Relaxed structures: Fm-3m Ir(111) on Fd-3m ZrW2(111)

4 cells of Ir(111) on 1 of ZrW2(111), with [01-1] along [10-1]; the film is strained by −0.8% and −0.8% in the plane and +0.5% along its normal. The learned potential PET-MAD placed the film on the substrate, for up to three pairs of terminations. DFT then relaxed up to 6 Å on each side of the interface, with the rest of the substrate held and the rest of the film rigid, and the same atoms of each slab alone.

The interface (Ir24W12Zr6), relaxed in r2SCAN+rVV10:
42
Lattice="5.3788 0 0 -2.6894 4.6582 0 0 0 38.4" pbc="T T F"
Zr 2.7 1.557 6.908
W 0.01 0.001 7.405
Zr 0.014 3.105 7.893
W 1.354 0.778 9.48
W 4.036 0.78 9.484
W 2.696 3.099 9.484
Zr 0.003 3.104 11.142
W 2.692 1.552 11.682
Zr 0 0 12.24
W 2.688 0.004 13.889
W 1.348 2.328 13.888
W 4.03 2.329 13.889
Zr 5.377 0.001 15.523
W -0.002 3.106 16.067
Zr 2.688 1.553 16.666
W -1.38 3.901 18.248
W 0 1.51 18.25
W 1.381 3.902 18.25
Ir 1.369 0.787 20.436
Ir 4.016 0.785 20.443
Ir 0 3.104 20.402
Ir 2.691 3.077 20.437
Ir -0.005 1.546 22.689
Ir 2.687 1.553 22.709
Ir -1.354 3.886 22.689
Ir 1.347 3.888 22.689
Ir 5.375 0.001 24.914
Ir -1.344 2.333 24.902
Ir 1.34 2.331 24.899
Ir -0.004 4.654 24.902
Ir 1.338 0.778 27.132
Ir 4.027 0.778 27.132
Ir -0.007 3.107 27.132
Ir 2.683 3.107 27.132
Ir -0.004 1.557 29.34
Ir 2.685 1.557 29.34
Ir -1.349 3.886 29.34
Ir 1.341 3.886 29.34
Ir 2.686 0.005 31.516
Ir 5.375 0.005 31.516
Ir 1.341 2.334 31.516
Ir 4.03 2.334 31.516

The strained slab of Fm-3m Ir(111) alone (Ir24), relaxed in r2SCAN+rVV10:
24
Lattice="5.3788 0 0 -2.6894 4.6582 0 0 0 25.6" pbc="T T F"
Ir 1.36 0.766 7.298
Ir 4.049 0.766 7.298
Ir 0.015 3.095 7.298
Ir 2.704 3.095 7.298
Ir -0.004 1.554 9.475
Ir 2.685 1.554 9.475
Ir -1.349 3.883 9.475
Ir 1.341 3.883 9.475
Ir 2.68 0.005 11.687
Ir 5.369 0.005 11.687
Ir 1.335 2.334 11.687
Ir 4.024 2.334 11.687
Ir 1.343 0.776 13.92
Ir 4.032 0.776 13.92
Ir -0.002 3.105 13.92
Ir 2.687 3.105 13.92
Ir 0 1.554 16.129
Ir 2.69 1.554 16.129
Ir -1.344 3.883 16.129
Ir 1.345 3.883 16.129
Ir 0.001 0.002 18.305
Ir 2.69 0.002 18.305
Ir -1.344 2.332 18.305
Ir 1.345 2.332 18.305

The interface (Ir24W12Zr6), relaxed in r2SCAN+rVV10:
42
Lattice="5.3788 0 0 -2.6894 4.6582 0 0 0 38.4" pbc="T T F"
W 1.327 0.755 7.029
W 4.061 0.757 7.031
W 2.691 3.127 7.03
Zr 0.003 3.102 8.496
W 2.693 1.551 9.132
Zr -2.688 4.655 9.656
W -1.342 2.329 11.312
W 1.347 2.329 11.313
W 0.002 4.655 11.312
Zr 0 0 12.968
W 0.004 3.103 13.513
Zr 2.693 1.551 14.066
W 0.009 1.538 15.708
W -1.344 3.882 15.71
W 1.362 3.883 15.708
Zr 2.709 1.543 17.429
W -2.677 4.653 17.976
Zr 0.03 3.089 18.198
Ir 1.342 0.806 20.093
Ir 3.997 0.801 20.087
Ir 2.665 3.098 20.093
Ir -0.03 3.126 20.612
Ir -0.002 0.005 22.482
Ir 2.683 0.04 22.628
Ir 1.353 2.328 22.617
Ir 4 2.321 22.628
Ir -0.015 1.557 24.789
Ir 2.673 1.567 24.84
Ir -1.362 3.896 24.788
Ir 1.337 3.899 24.789
Ir 1.339 0.784 27.029
Ir 4.028 0.784 27.029
Ir -0.006 3.113 27.029
Ir 2.684 3.113 27.029
Ir -0.003 0.006 29.237
Ir 2.686 0.006 29.237
Ir -1.348 2.335 29.237
Ir 1.342 2.335 29.237
Ir -0.002 1.559 31.413
Ir 2.688 1.559 31.413
Ir -1.347 3.888 31.413
Ir 1.343 3.888 31.413
